Relaxed point defects in Ag2Ga2Se3S (C2)

Each is one defect in a periodic cell, named by the atoms that it adds and removes. Nearby atoms may have rearranged, and its site needn't be the most stable one. Unless it was free, the lattice is the bulk crystal's, which may come from another functional.

One interstitial O atom (Ag12Ga12OS6Se18, charge +2), loosely relaxed in r2SCAN:
49
Lattice="-3.3673 9.017 -5.1589 3.3673 9.017 5.1589 5.555 0 -10.3725" pbc="T T T"
Se 3.335 7.385 -11.904
Se 3.226 13.46 -11.768
Ag 1.465 8.73 -10.794
Se 5.452 4.348 -10.413
Ag 3.636 6.148 -9.633
Ag 3.702 12.016 -9.571
Se 1.702 10.433 -8.893
Ga 5.971 3.082 -8.459
Ga 6.039 8.912 -8.475
Ga 5.989 14.899 -8.533
S 4.123 0.71 -7.753
O 4.165 2.354 -7.765
S 4.166 7.759 -7.778
S 4.167 13.731 -7.778
Ga 2.358 3.106 -7.093
Ga 2.294 8.91 -7.081
Ga 2.345 14.905 -7.029
Se 6.632 10.431 -6.661
Se 0.487 13.439 -6.561
Se 0.519 7.367 -6.527
Ag -1.49 8.977 -6.098
Ag 4.626 12.01 -5.986
Ag 4.695 6.145 -5.927
Se 2.77 10.321 -5.173
Se 2.88 4.358 -5.132
Se 2.756 16.223 -5.063
Ag 6.927 8.746 -4.746
Ag 0.791 11.912 -4.372
Ag 0.95 6.02 -4.234
Se -1.305 10.436 -3.812
Se 5.101 13.469 -3.796
Se 5.024 7.399 -3.665
Ga 3.262 2.942 -3.205
Ga 3.285 9.061 -3.185
Ga 3.231 14.867 -3.139
S 1.385 1.773 -2.595
S 1.398 7.869 -2.593
S 1.382 13.617 -2.602
Ga -0.466 14.861 -2.06
Ga -0.488 2.945 -1.978
Ga -0.493 9.053 -2.005
Se 4.067 10.463 -1.378
Ag 1.825 6.013 -0.947
Ag 1.959 11.921 -0.819
Se 0.03 16.209 -0.134
Se -0.003 10.317 -0.014
Ag 4.27 8.984 0.891
Se 2.258 7.372 1.335
Se 2.293 13.435 1.369

One interstitial O atom (Ag12Ga12OS6Se18, charge -1, atomic moments summing to 0.8 μB), loosely relaxed in r2SCAN:
49
Lattice="-3.3673 9.017 -5.1589 3.3673 9.017 5.1589 5.555 0 -10.3725" pbc="T T T"
Se 3.351 7.353 -11.69
Se 3.523 13.362 -11.55
Ag 1.265 8.859 -11.226
Ag 3.671 5.765 -9.629
Ag 3.757 11.859 -9.279
Se 1.643 10.355 -8.987
Ga 6.015 8.906 -8.401
Ga 6.078 14.959 -8.397
Ga 5.654 3.302 -8.23
S 4.165 1.6 -7.782
O 4.162 4.527 -7.784
S 4.165 7.712 -7.781
S 4.165 13.837 -7.781
Ga 2.672 3.3 -7.335
Ga 2.314 8.905 -7.162
Ga 2.252 14.96 -7.166
Se 0.533 7.37 -6.621
Se 6.685 10.356 -6.576
Se 0.572 13.335 -6.561
Ag 4.572 11.858 -6.285
Ag 4.656 5.766 -5.936
Ag -1.294 9.126 -5.843
Se 2.703 10.287 -5.226
Se 2.64 16.354 -5.231
Se 2.602 4.26 -5.068
Ag 7.066 8.859 -4.338
Ag 0.77 6.04 -4.234
Ag 0.813 11.924 -4.173
Se 4.806 13.362 -4.014
Se 4.978 7.354 -3.873
Se -1.272 10.501 -3.616
Ga 3.217 14.996 -3.319
Ga 3.23 2.871 -3.224
Ga 3.271 9.005 -3.244
S 1.388 1.633 -2.595
S 1.387 7.815 -2.595
S 1.387 13.811 -2.597
Ga -0.454 2.869 -1.967
Ga -0.496 9.005 -1.947
Ga -0.442 14.995 -1.872
Se 4.043 10.503 -1.575
Ag 2.005 6.04 -0.956
Ag 1.959 11.927 -1.018
Se 0.172 4.26 -0.124
Se 0.071 10.287 0.035
Se 0.136 16.354 0.042
Ag 4.069 9.126 0.653
Se 2.239 7.37 1.431
Se 2.204 13.333 1.372

One interstitial O atom (Ag12Ga12OS6Se18, charge +1, atomic moments summing to 0.8 μB), loosely relaxed in r2SCAN:
49
Lattice="-3.3673 9.017 -5.1589 3.3673 9.017 5.1589 5.555 0 -10.3725" pbc="T T T"
Se 3.344 7.373 -11.844
Se 3.264 13.445 -11.756
Ag 1.401 8.733 -10.777
Se 5.482 4.347 -10.409
Ag 3.63 6.102 -9.541
Ag 3.719 12.014 -9.527
Se 1.703 10.444 -8.885
Ga 5.971 3.087 -8.45
Ga 6.045 8.923 -8.473
Ga 6.029 14.911 -8.481
S 4.13 0.747 -7.762
O 4.169 2.414 -7.765
S 4.167 7.785 -7.779
S 4.166 13.767 -7.779
Ga 2.36 3.098 -7.099
Ga 2.29 8.925 -7.086
Ga 2.301 14.915 -7.081
Se 6.633 10.443 -6.676
Se 0.492 13.406 -6.561
Se 0.537 7.354 -6.542
Ag -1.455 8.992 -6.066
Ag 4.7 6.103 -6.011
Ag 4.608 12.007 -6.035
Se 2.762 10.326 -5.176
Se 2.85 4.355 -5.138
Se 2.702 16.223 -5.098
Ag 6.976 8.75 -4.774
Ag 0.789 11.905 -4.342
Ag 0.937 6.017 -4.209
Se -1.302 10.43 -3.78
Se 5.069 13.441 -3.807
Se 5.009 7.388 -3.718
Ga 3.25 2.939 -3.22
Ga 3.298 9.031 -3.217
Ga 3.227 14.886 -3.176
S 1.387 1.752 -2.596
S 1.393 7.884 -2.591
S 1.385 13.642 -2.604
Ga -0.472 2.941 -1.965
Ga -0.513 9.028 -1.97
Ga -0.451 14.887 -2.018
Se 4.058 10.451 -1.408
Ag 1.837 6.008 -0.974
Ag 1.964 11.921 -0.848
Se 0.085 16.215 -0.095
Se 0.008 10.325 -0.009
Ag 4.235 8.997 0.86
Se 2.244 7.357 1.349
Se 2.287 13.407 1.373

One interstitial Fe atom (Ag12FeGa12S6Se18, charge +2, atomic moments summing to 3.8 μB), loosely relaxed in r2SCAN:
49
Lattice="-3.3673 9.017 -5.1589 3.3673 9.017 5.1589 5.555 0 -10.3725" pbc="T T T"
Ag 1.432 9.08 -11.899
Se 3.389 7.354 -11.724
Se 3.236 13.468 -11.728
Ag 3.588 5.648 -9.574
Fe 1.999 7.945 -9.58
Ag 3.651 11.974 -9.523
Se 1.653 10.356 -8.884
Ga 6.055 8.972 -8.484
Ga 6.031 14.914 -8.465
Ga 6.083 3.025 -8.436
S 4.083 1.936 -8.007
S 4.007 7.825 -7.989
S 4.183 13.749 -7.799
Ga 2.339 14.939 -7.154
Ga 2.255 2.948 -7.035
Ga 2.294 9.019 -6.904
Se 6.694 10.332 -6.593
Se 0.578 7.366 -6.477
Se 0.633 13.352 -6.517
Ag 4.58 6.113 -6.23
Ag -1.434 8.989 -6.1
Ag 4.773 12.014 -6.125
Se 2.83 4.341 -5.167
Se 2.874 10.388 -5.08
Se 2.971 16.317 -5.137
Ag 7.027 8.903 -4.295
Ag 0.931 5.927 -4.165
Ag 0.876 11.924 -4.189
Se 4.988 7.362 -3.8
Se -1.178 10.377 -3.757
Se 4.875 13.341 -3.726
Ga 3.204 2.994 -3.22
Ga 3.303 8.966 -3.166
Ga 3.181 14.935 -3.121
S 1.392 1.758 -2.589
S 1.4 7.807 -2.575
S 1.312 13.784 -2.555
Ga -0.496 2.913 -1.926
Ga -0.406 9.046 -1.908
Ga -0.532 14.997 -1.885
Se 3.963 10.338 -1.298
Ag 2.005 5.986 -0.97
Ag 1.984 12.006 -0.92
Se 0.106 4.329 -0.053
Se 0.044 10.394 0.007
Se 0.047 16.353 0.032
Ag 4.333 8.876 0.97
Se 2.233 7.368 1.382
Se 2.252 13.385 1.407

One interstitial Fe atom (Ag12FeGa12S6Se18, charge +4, atomic moments summing to 3.8 μB), loosely relaxed in r2SCAN:
49
Lattice="-3.3673 9.017 -5.1589 3.3673 9.017 5.1589 5.555 0 -10.3725" pbc="T T T"
Se 3.288 7.423 -11.701
Se 3.329 13.466 -11.628
Ag 1.248 8.99 -11.283
Se 5.556 4.257 -10.321
Se 5.56 10.327 -10.314
Se 5.581 16.356 -10.317
Fe 3.544 2.973 -9.733
Ag 3.651 5.972 -9.465
Ag 3.712 11.965 -9.408
Se 1.648 10.421 -9.028
Ga 5.941 8.855 -8.456
Ga 6.011 14.993 -8.372
Ga 6.27 2.984 -8.274
S 4.146 1.892 -7.799
S 4.121 13.808 -7.767
S 4.108 7.744 -7.733
Ga 2.227 8.973 -7.186
Ga 2.226 14.982 -7.144
Ga 2.135 2.972 -6.93
Se 0.519 7.387 -6.572
Se 6.709 10.492 -6.553
Se 0.494 13.411 -6.531
Ag 4.529 11.993 -6.124
Ag 4.632 6.001 -6.027
Ag -1.488 8.987 -5.983
Se 2.731 10.298 -5.222
Se 2.731 16.375 -5.234
Se 2.766 4.36 -5.123
Ag 0.886 6.039 -4.291
Ag 7.074 8.98 -4.268
Ag 0.965 12.01 -4.294
Se 5.015 7.439 -3.805
Se 5 13.361 -3.761
Se -1.052 10.401 -3.74
Ga 3.223 8.954 -3.264
Ga 3.108 15.12 -3.26
Ga 3.279 2.956 -3.225
S 1.439 1.708 -2.581
S 1.373 7.772 -2.578
S 1.375 13.785 -2.581
Ga -0.379 2.957 -2.089
Ga -0.474 8.943 -1.891
Ga -0.468 15.005 -1.873
Se 3.802 10.385 -1.386
Ag 1.973 6.096 -0.849
Ag 1.836 12.033 -0.838
Ag 4.229 8.99 0.855
Se 2.23 7.411 1.448
Se 2.236 13.469 1.377

One interstitial Fe atom (Ag12FeGa12S6Se18, atomic moments summing to 2 μB), relaxed in r2SCAN:
49
Lattice="-3.3673 9.017 -5.1589 3.3673 9.017 5.1589 5.555 0 -10.3725" pbc="T T T"
Se 3.353 7.333 -11.722
Se 3.347 13.353 -11.731
Ag 1.362 8.971 -11.313
Ag 3.691 11.916 -9.413
Ag 3.654 5.855 -9.338
Se 1.623 10.369 -8.997
Ga 6.119 2.944 -8.462
Ga 6.054 8.955 -8.473
Ga 6.07 15.037 -8.478
S 4.132 13.926 -7.929
S 4.253 1.761 -7.813
S 4.152 7.805 -7.827
Ga 2.342 2.824 -7.071
Ga 2.288 8.979 -7.128
Ga 2.246 14.988 -7.127
Se 0.581 7.365 -6.574
Se 6.728 10.337 -6.601
Ag 4.766 12.012 -6.563
Se 0.562 13.377 -6.522
Ag 4.702 5.96 -6.245
Ag -1.419 9.003 -6.111
Se 2.902 10.517 -5.363
Se 2.838 4.312 -5.235
Se 2.767 16.394 -5.217
Ag 0.864 5.843 -4.306
Ag 6.956 8.938 -4.225
Ag 1.06 11.931 -4.111
Se 4.879 13.335 -3.947
Se 4.943 7.332 -3.841
Se -1.055 10.392 -3.8
Ga 3.319 2.99 -3.261
Ga 3.279 15.011 -3.312
Ga 3.262 8.887 -3.115
Fe 3.725 11.21 -3.134
S 1.324 7.736 -2.687
S 1.426 1.857 -2.561
S 1.385 13.886 -2.579
Ga -0.509 2.956 -1.955
Ga -0.501 8.933 -1.945
Ga -0.529 14.986 -1.913
Ag 1.982 11.964 -1.072
Ag 1.885 5.94 -1.04
Se 3.951 10.219 -1.012
Se -0.004 4.311 -0.009
Se 0.03 10.316 -0.037
Se 0.006 16.409 -0.03
Se 2.179 7.312 1.349
Se 2.164 13.353 1.336
Ag 4.317 8.766 1.37

One interstitial Fe atom (Ag12FeGa12S6Se18, charge -2, atomic moments summing to 2 μB), loosely relaxed in r2SCAN:
49
Lattice="-3.3673 9.017 -5.1589 3.3673 9.017 5.1589 5.555 0 -10.3725" pbc="T T T"
Se 3.294 7.389 -11.78
Se 3.282 13.547 -11.735
Ag 1.368 9.164 -11.052
Se 5.349 16.225 -10.323
Ag 3.6 5.202 -10.051
Se 5.63 9.984 -10.139
Ag 3.919 11.897 -9.704
Fe 1.501 6.688 -9.516
Se 1.693 10.559 -8.842
Ga 6.051 14.942 -8.44
Ga 6.129 2.998 -8.337
S 3.078 7.351 -8.062
Ga 5.894 8.324 -7.896
S 4.202 13.704 -7.863
S 4.289 1.768 -7.743
Ga 2.381 15.017 -7.321
Ga 2.364 2.954 -7.203
Ga 1.871 8.915 -7.031
Se 6.866 10.481 -6.716
Se 0.614 13.514 -6.62
Ag 4.66 6.321 -6.387
Se -0.08 7.807 -6.161
Ag 4.791 11.899 -6.201
Ag -2.209 9.402 -5.665
Se 2.853 16.356 -5.404
Se 2.872 4.365 -5.277
Se 2.843 10.255 -5.254
Ag 1.006 6.046 -4.512
Ag 7.012 9.221 -4.429
Ag 1.13 12.099 -4.365
Se 5.031 7.466 -3.963
Se 4.786 13.163 -3.853
Se -1.017 4.48 -3.77
Se -0.965 10.533 -3.619
Ga 3.277 3.07 -3.279
Ga 3.274 8.97 -3.254
Ga 3.232 15.21 -2.806
S 1.462 1.834 -2.619
S 1.424 7.751 -2.618
S 1.525 13.683 -2.424
Ga -0.343 14.905 -1.983
Ga -0.371 3.037 -1.944
Ga -0.398 8.959 -1.836
Se 3.92 10.441 -1.45
Ag 2.135 6.238 -0.771
Ag 1.724 11.814 -0.646
Se 0.364 4.313 -0.001
Ag 4.463 9.114 0.763
Se 2.589 7.443 1.467

One interstitial Fe atom (Ag12FeGa12S6Se18, charge -1, atomic moments summing to 1.2 μB), relaxed in r2SCAN:
49
Lattice="-3.3673 9.017 -5.1589 3.3673 9.017 5.1589 5.555 0 -10.3725" pbc="T T T"
Se 3.346 7.309 -11.697
Se 3.355 13.36 -11.741
Ag 1.359 8.956 -11.326
Se 5.535 4.312 -10.368
Se 5.525 16.455 -10.387
Ag 3.667 11.904 -9.421
Ag 3.575 5.763 -9.254
Se 1.608 10.354 -8.992
Ga 6.161 2.922 -8.47
Ga 6.042 8.958 -8.485
Ga 6.067 15.062 -8.484
S 4.116 13.958 -7.983
S 4.139 7.797 -7.858
S 4.307 1.766 -7.8
Ga 2.307 9 -7.09
Ga 2.224 15.002 -7.149
Ga 2.324 2.768 -7.05
Se 0.584 7.386 -6.577
Se 6.74 10.344 -6.615
Ag 4.828 12.084 -6.613
Se 0.588 13.355 -6.498
Ag 4.698 5.962 -6.259
Ag -1.425 9.004 -6.104
Se 3.014 10.562 -5.418
Se 2.839 4.304 -5.236
Se 2.745 16.419 -5.249
Ag 0.861 5.836 -4.33
Ag 6.862 8.98 -4.179
Ag 1.168 11.877 -4.055
Se 4.794 13.288 -3.979
Se 4.88 7.325 -3.848
Se -0.992 10.383 -3.792
Ga 3.329 3 -3.259
Ga 3.291 15.029 -3.343
Fe 3.826 11.138 -3.165
Ga 3.19 8.913 -3.079
S 1.294 7.674 -2.644
S 1.377 13.927 -2.586
S 1.432 1.88 -2.54
Ga -0.51 2.979 -1.966
Ga -0.504 8.909 -1.926
Ga -0.521 15.005 -1.895
Ag 2.026 11.987 -1.154
Ag 1.894 5.888 -1.01
Se 3.915 10.219 -0.976
Se 0.036 10.33 -0.046
Se 2.143 13.359 1.316
Se 2.181 7.321 1.363
Ag 4.316 8.789 1.381

One interstitial Fe atom (Ag12FeGa12S6Se18, charge +1, atomic moments summing to 2.9 μB), loosely relaxed in r2SCAN:
49
Lattice="-3.3673 9.017 -5.1589 3.3673 9.017 5.1589 5.555 0 -10.3725" pbc="T T T"
Ag 1.47 9.212 -11.854
Se 3.398 7.337 -11.732
Se 3.243 13.458 -11.727
Fe 2.061 7.888 -9.73
Ag 3.617 5.607 -9.518
Ag 3.608 11.943 -9.494
Se 1.609 10.335 -8.884
Ga 6.086 3.036 -8.453
Ga 6.02 8.978 -8.473
Ga 6.045 14.914 -8.454
S 4.066 1.97 -8.061
S 3.976 7.844 -8.004
S 4.183 13.752 -7.804
Ga 2.359 14.959 -7.099
Ga 2.241 2.95 -7.029
Ga 2.249 9.023 -6.943
Se 6.691 10.332 -6.582
Se 0.638 13.364 -6.503
Se 0.557 7.376 -6.418
Ag 4.574 6.106 -6.292
Ag -1.464 9.004 -6.089
Ag 4.749 12.007 -6.126
Se 2.834 4.341 -5.164
Se 2.863 10.37 -5.082
Se 3.014 16.352 -5.134
Ag 7.01 8.876 -4.255
Ag 0.903 11.943 -4.17
Ag 0.93 5.899 -4.124
Se 4.977 7.328 -3.796
Se -1.162 10.394 -3.755
Se 4.851 13.338 -3.707
Ga 3.258 2.985 -3.216
Ga 3.315 8.958 -3.173
Ga 3.214 14.998 -3.113
S 1.4 1.775 -2.591
S 1.407 7.81 -2.573
S 1.329 13.821 -2.556
Ga -0.497 2.908 -1.94
Ga -0.431 9.011 -1.913
Ga -0.533 15.001 -1.89
Se 3.972 10.312 -1.286
Ag 2.021 5.999 -0.964
Ag 1.975 11.974 -0.986
Se 0.119 4.335 -0.074
Se 0.027 10.386 -0.005
Se 0.033 16.345 0.037
Ag 4.363 8.847 1.006
Se 2.217 7.382 1.39
Se 2.235 13.355 1.376

One interstitial Fe atom (Ag12FeGa12S6Se18, charge +3, atomic moments summing to 4.5 μB), loosely relaxed in r2SCAN:
49
Lattice="-3.3673 9.017 -5.1589 3.3673 9.017 5.1589 5.555 0 -10.3725" pbc="T T T"
Se 3.333 7.4 -11.704
Se 3.38 13.426 -11.622
Ag 1.28 8.973 -11.394
Se 5.568 4.27 -10.332
Se 5.568 10.356 -10.318
Fe 3.555 2.975 -9.757
Ag 3.643 5.953 -9.434
Ag 3.66 11.939 -9.309
Se 1.603 10.371 -9.045
Ga 5.952 8.856 -8.505
Ga 6.035 14.991 -8.382
Ga 6.299 2.989 -8.296
S 4.162 1.923 -7.808
S 4.148 13.824 -7.757
S 4.133 7.751 -7.737
Ga 2.244 8.972 -7.18
Ga 2.237 14.962 -7.137
Ga 2.147 2.982 -6.939
Se 0.59 7.338 -6.559
Se 6.757 10.444 -6.534
Se 0.529 13.37 -6.527
Ag 4.563 11.932 -6.206
Ag 4.68 5.968 -6.071
Ag -1.419 8.948 -6.08
Se 2.743 10.31 -5.228
Se 2.755 16.382 -5.248
Se 2.779 4.368 -5.129
Ag 0.866 5.989 -4.21
Ag 7.097 8.944 -4.183
Ag 0.913 11.969 -4.226
Se 5.02 7.406 -3.814
Se -1.096 10.348 -3.76
Se 4.992 13.333 -3.789
Ga 3.254 8.957 -3.292
Ga 3.129 15.137 -3.266
Ga 3.289 2.95 -3.238
S 1.442 1.723 -2.588
S 1.388 7.8 -2.592
S 1.392 13.814 -2.609
Ga -0.381 2.955 -2.088
Ga -0.456 8.964 -1.873
Ga -0.452 15.001 -1.865
Se 3.861 10.358 -1.394
Ag 2.043 6.1 -0.907
Ag 1.882 12.012 -0.946
Se 0.056 16.365 0.05
Ag 4.235 8.972 0.883
Se 2.23 7.386 1.44
Se 2.208 13.417 1.356

One interstitial N atom (Ag12Ga12NS6Se18, charge -3), loosely relaxed in r2SCAN:
49
Lattice="-3.3673 9.017 -5.1589 3.3673 9.017 5.1589 5.555 0 -10.3725" pbc="T T T"
Se 3.431 7.314 -11.672
Se 3.646 13.28 -11.554
Ag 1.363 8.826 -11.196
Ag 3.567 5.777 -9.548
Ag 3.744 11.877 -9.258
Se 1.625 10.384 -8.96
Ga 6.006 8.949 -8.413
Ga 6.099 14.97 -8.392
Ga 5.545 3.342 -8.23
S 4.165 1.475 -7.781
N 4.154 4.517 -7.789
S 4.166 7.808 -7.785
S 4.163 13.88 -7.786
Ga 2.77 3.337 -7.337
Ga 2.229 14.971 -7.172
Ga 2.326 8.944 -7.149
Se 0.58 7.359 -6.627
Se 6.708 10.384 -6.599
Se 0.603 13.312 -6.51
Ag 4.587 11.877 -6.319
Ag 4.744 5.788 -6.033
Ag -1.246 9.082 -5.79
Se 2.653 16.383 -5.259
Se 2.704 10.312 -5.205
Se 2.579 4.229 -4.975
Ag 6.97 8.823 -4.364
Ag 0.795 6.006 -4.19
Ag 0.852 11.961 -4.08
Se 4.66 13.271 -4.014
Se 4.9 7.314 -3.893
Se -1.243 10.518 -3.627
Ga 3.243 15.013 -3.358
Ga 3.171 2.862 -3.18
Ga 3.279 9.019 -3.224
S 1.388 1.514 -2.593
S 1.39 7.827 -2.594
S 1.383 13.924 -2.594
Ga -0.393 2.862 -2.005
Ga -0.499 9.019 -1.964
Ga -0.477 15.01 -1.83
Se 4.02 10.523 -1.56
Ag 1.928 11.969 -1.106
Ag 1.989 6.011 -0.996
Se 0.207 4.231 -0.213
Se 0.078 10.316 0.014
Se 0.121 16.381 0.067
Ag 4.023 9.084 0.604
Se 2.175 13.313 1.326
Se 2.195 7.363 1.44

One interstitial N atom (Ag12Ga12NS6Se18, charge -1), loosely relaxed in r2SCAN:
49
Lattice="-3.3673 9.017 -5.1589 3.3673 9.017 5.1589 5.555 0 -10.3725" pbc="T T T"
Se 3.307 13.464 -11.764
Se 3.499 7.233 -11.729
Ag 1.498 8.682 -10.789
Ag 3.706 12.059 -9.52
Ag 3.74 5.946 -9.367
Se 1.687 10.467 -8.929
Ga 5.798 2.993 -8.351
Ga 6.058 8.982 -8.448
Ga 6.055 14.973 -8.446
S 4.133 0.617 -7.768
N 4.163 2.331 -7.764
S 4.167 7.836 -7.781
S 4.164 13.828 -7.78
Ga 2.529 3.014 -7.195
Ga 2.274 8.981 -7.116
Ga 2.276 14.977 -7.11
Se 0.53 7.404 -6.555
Se 6.642 10.471 -6.638
Se 0.528 13.388 -6.547
Ag 4.6 5.957 -6.181
Ag -1.42 9.077 -5.963
Ag 4.621 12.059 -6.037
Se 2.707 4.34 -5.161
Se 2.775 10.333 -5.178
Se 2.698 16.269 -5.113
Ag 6.875 8.693 -4.783
Ag 0.781 11.89 -4.312
Ag 0.88 6.05 -4.176
Se 4.855 7.25 -3.826
Se 5.02 13.467 -3.794
Se -1.303 10.458 -3.694
Ga 3.236 2.978 -3.255
Ga 3.334 9.004 -3.233
Ga 3.211 14.924 -3.204
S 1.39 1.751 -2.597
S 1.395 7.911 -2.589
S 1.382 13.672 -2.603
Ga -0.545 8.996 -1.951
Ga -0.443 14.922 -1.988
Ga -0.456 2.974 -1.937
Se 4.063 10.481 -1.492
Ag 1.891 6.04 -1.002
Ag 1.974 11.908 -0.879
Se 0.091 16.259 -0.075
Se 0.07 4.32 -0.018
Se -0.002 10.334 -0.011
Ag 4.205 9.079 0.76
Se 2.251 7.409 1.365
Se 2.252 13.39 1.359

One interstitial N atom (Ag12Ga12NS6Se18, charge +1), loosely relaxed in r2SCAN:
49
Lattice="-3.3673 9.017 -5.1589 3.3673 9.017 5.1589 5.555 0 -10.3725" pbc="T T T"
Se 3.389 7.376 -11.83
Se 3.249 13.449 -11.766
Ag 1.441 8.621 -10.719
Se 5.515 4.344 -10.379
Ag 3.72 12.031 -9.552
Ag 3.655 6.094 -9.546
Se 1.7 10.452 -8.918
Ga 6.038 8.948 -8.467
Ga 6.029 14.925 -8.466
Ga 5.87 3.014 -8.404
S 4.132 0.605 -7.758
N 4.157 2.202 -7.768
S 4.166 7.799 -7.779
S 4.167 13.774 -7.779
Ga 2.453 3.044 -7.143
Ga 2.293 8.948 -7.094
Ga 2.306 14.929 -7.097
Se 0.538 7.376 -6.565
Se 6.632 10.452 -6.645
Se 0.501 13.42 -6.59
Ag -1.414 9.048 -6.054
Ag 4.68 6.096 -6.011
Ag 4.61 12.027 -6.008
Se 2.82 4.361 -5.166
Se 2.747 10.35 -5.181
Se 2.647 16.242 -5.102
Ag 6.93 8.644 -4.829
Ag 0.76 11.94 -4.349
Ag 0.916 6.036 -4.239
Se -1.299 10.443 -3.752
Se 5.081 13.456 -3.801
Se 4.972 7.396 -3.733
Ga 3.243 2.96 -3.256
Ga 3.274 9.057 -3.215
Ga 3.235 14.892 -3.19
S 1.388 1.775 -2.594
S 1.399 7.87 -2.591
S 1.384 13.661 -2.605
Ga -0.481 9.045 -1.973
Ga -0.462 14.888 -2.003
Ga -0.465 2.961 -1.93
Se 4.062 10.471 -1.435
Ag 1.858 6.025 -0.939
Ag 1.992 11.957 -0.844
Se 0.137 16.23 -0.092
Se 0.024 10.349 -0.008
Ag 4.19 9.054 0.854
Se 2.24 7.38 1.376
Se 2.281 13.42 1.401

One interstitial N atom (Ag12Ga12NS6Se18, charge -2, atomic moments summing to 0.7 μB), loosely relaxed in r2SCAN:
49
Lattice="-3.3673 9.017 -5.1589 3.3673 9.017 5.1589 5.555 0 -10.3725" pbc="T T T"
Se 3.401 7.331 -11.687
Se 3.572 13.317 -11.552
Ag 1.318 8.822 -11.216
Ag 3.626 5.729 -9.578
Ag 3.744 11.871 -9.262
Se 1.629 10.372 -8.978
Ga 6.004 8.943 -8.408
Ga 6.093 14.963 -8.393
Ga 5.589 3.311 -8.245
S 4.163 1.512 -7.782
N 4.157 4.535 -7.784
S 4.165 7.781 -7.782
S 4.164 13.862 -7.782
Ga 2.73 3.307 -7.32
Ga 2.326 8.943 -7.155
Ga 2.236 14.967 -7.173
Se 0.568 7.371 -6.623
Se 6.702 10.369 -6.584
Se 0.586 13.325 -6.528
Ag 4.587 11.87 -6.305
Ag 4.693 5.73 -5.99
Ag -1.266 9.102 -5.816
Se 2.707 10.315 -5.21
Se 2.648 16.361 -5.242
Se 2.591 4.248 -5.014
Ag 7.012 8.819 -4.346
Ag 0.778 6.033 -4.205
Ag 0.839 11.94 -4.109
Se 4.751 13.316 -4.015
Se 4.927 7.33 -3.883
Se -1.261 10.517 -3.628
Ga 3.241 15.005 -3.333
Ga 3.205 2.87 -3.197
Ga 3.281 9.019 -3.233
S 1.388 1.581 -2.593
S 1.389 7.834 -2.595
S 1.387 13.872 -2.595
Ga -0.428 2.869 -1.989
Ga -0.504 9.02 -1.958
Ga -0.467 15.003 -1.856
Se 4.034 10.519 -1.565
Ag 1.937 11.944 -1.078
Ag 2.001 6.034 -0.983
Se 0.182 4.254 -0.176
Se 0.068 10.316 0.019
Se 0.128 16.361 0.052
Ag 4.044 9.104 0.628
Se 2.193 13.323 1.34
Se 2.209 7.373 1.434

One interstitial N atom (Ag12Ga12NS6Se18, atomic moments summing to 0.7 μB), loosely relaxed in r2SCAN:
49
Lattice="-3.3673 9.017 -5.1589 3.3673 9.017 5.1589 5.555 0 -10.3725" pbc="T T T"
Se 3.43 7.308 -11.763
Se 3.279 13.451 -11.755
Ag 1.445 8.637 -10.722
Ag 3.723 12.042 -9.514
Ag 3.705 6.019 -9.427
Se 1.7 10.463 -8.918
Ga 6.053 8.97 -8.459
Ga 5.847 3.019 -8.383
Ga 6.057 14.955 -8.445
S 4.144 0.638 -7.77
N 4.164 2.282 -7.771
S 4.167 7.838 -7.781
S 4.166 13.82 -7.779
Ga 2.484 3.033 -7.166
Ga 2.279 8.969 -7.103
Ga 2.274 14.956 -7.114
Se 0.541 7.375 -6.571
Se 6.631 10.463 -6.643
Se 0.508 13.388 -6.574
Ag 4.631 6.023 -6.128
Ag -1.397 9.062 -6.006
Ag 4.607 12.041 -6.045
Se 2.756 4.357 -5.165
Se 2.76 10.345 -5.18
Se 2.652 16.254 -5.114
Ag 6.913 8.642 -4.837
Ag 0.771 11.913 -4.319
Ag 0.886 6.043 -4.196
Se 4.916 7.317 -3.794
Se 5.054 13.451 -3.804
Se -1.301 10.446 -3.718
Ga 3.236 2.961 -3.261
Ga 3.309 9.022 -3.231
Ga 3.227 14.905 -3.212
S 1.389 1.758 -2.593
S 1.393 7.899 -2.592
S 1.384 13.671 -2.604
Ga -0.453 14.905 -1.984
Ga -0.458 2.961 -1.924
Ga -0.523 9.016 -1.95
Se 4.06 10.469 -1.466
Ag 1.889 6.039 -0.986
Ag 1.987 11.933 -0.873
Se 0.133 16.246 -0.079
Se 0.025 4.348 -0.013
Se 0.014 10.348 -0.006
Ag 4.178 9.067 0.808
Se 2.238 7.382 1.38
Se 2.269 13.389 1.389

One interstitial Co atom (Ag12CoGa12S6Se18, charge +3, atomic moments summing to 2 μB), loosely relaxed in r2SCAN:
49
Lattice="-3.3673 9.017 -5.1589 3.3673 9.017 5.1589 5.555 0 -10.3725" pbc="T T T"
Se 3.246 13.347 -11.752
Se 3.163 7.465 -11.747
Ag 1.141 9.113 -11.33
Se 5.564 10.32 -10.349
Ag 3.617 5.965 -9.596
Ag 3.656 11.9 -9.509
Se 1.646 10.355 -8.935
Ga 6.032 2.956 -8.493
Ga 5.982 8.894 -8.453
Ga 6.03 15.037 -8.453
S 3.963 1.785 -7.969
S 4.031 13.94 -8.044
S 4.154 7.691 -7.803
Ga 2.352 8.928 -7.108
Ga 2.222 14.965 -7.045
Ga 2.25 2.998 -6.879
Se 6.661 10.433 -6.592
Se 0.593 7.365 -6.509
Ag 4.737 12.289 -6.491
Se 0.539 13.364 -6.419
Ag 4.683 5.999 -6.057
Ag -1.416 8.979 -6.041
Se 3.024 10.33 -5.127
Se 2.814 16.333 -5.147
Se 2.848 4.346 -5.031
Ag 6.909 8.654 -4.582
Co 5.491 10.938 -4.4
Ag 0.872 5.953 -4.203
Ag 1.035 11.87 -4.211
Se -1.119 10.407 -3.77
Se 4.869 7.36 -3.707
Se 5.015 13.355 -3.701
Ga 3.194 14.993 -3.191
Ga 3.306 2.929 -3.116
Ga 3.187 8.97 -3.086
S 1.304 7.798 -2.56
S 1.361 13.763 -2.579
S 1.396 1.766 -2.548
Ga -0.544 14.91 -1.96
Ga -0.425 3.009 -1.924
Ga -0.574 8.975 -1.904
Se 3.879 10.395 -1.25
Ag 1.937 6.022 -0.917
Ag 1.887 12.029 -0.875
Se 0.058 16.32 -0.083
Se 0.009 4.372 -0.006
Ag 4.309 8.922 0.999
Se 2.235 7.397 1.401
Se 2.201 13.415 1.409
